Relaxed surfaces of Ga3Ti13B20 (P-3m1)

Miller indices refer to the conventional cell with roughly a = 3.0 Å, c = 45.1 Å. A slab's termination, or an adsorbate's site, needn't be the most stable one. Unless it was free, the lattice is the bulk crystal's, which may come from another functional.

A (0001) slab (20 B, 3 Ga and 13 Ti atoms), relaxed in r2SCAN with the first 28 atoms held:
36
Lattice="3.0216 0 0 -1.5108 2.6168 0 0 0 57.5883" pbc="T T F"
Ti 0 0 12.703
B 1.511 0.872 14.323
B 0 1.745 14.319
Ti 0 0 15.934
B 1.511 0.872 17.549
B 0 1.745 17.545
Ti 0 0 19.165
B 1.511 0.872 20.793
B 0 1.745 20.774
Ti 0 0 22.326
Ga 0 1.745 24.518
Ti 1.511 0.872 26.712
B 0 0 28.246
B 0 1.745 28.267
Ti 1.511 0.872 29.872
B 0 0 31.493
B 0 1.745 31.499
Ti 1.511 0.872 33.121
B 0 0 34.726
B 0 1.745 34.746
Ti 1.511 0.872 36.281
Ga 0 0 38.475
Ti 0 1.745 40.668
B 0 0 42.224
B 1.511 0.872 42.203
Ti 0 1.745 43.829
B 0 0 45.457
B 1.511 0.872 45.451
Ga 1.511 0.872 7.403
Ti 0 0 9.536
B 1.511 0.872 11.085
B 0 1.745 11.077
Ti 0 1.745 47.075
B 0 0 48.694
B 1.511 0.872 48.693
Ti 0 1.745 50.227
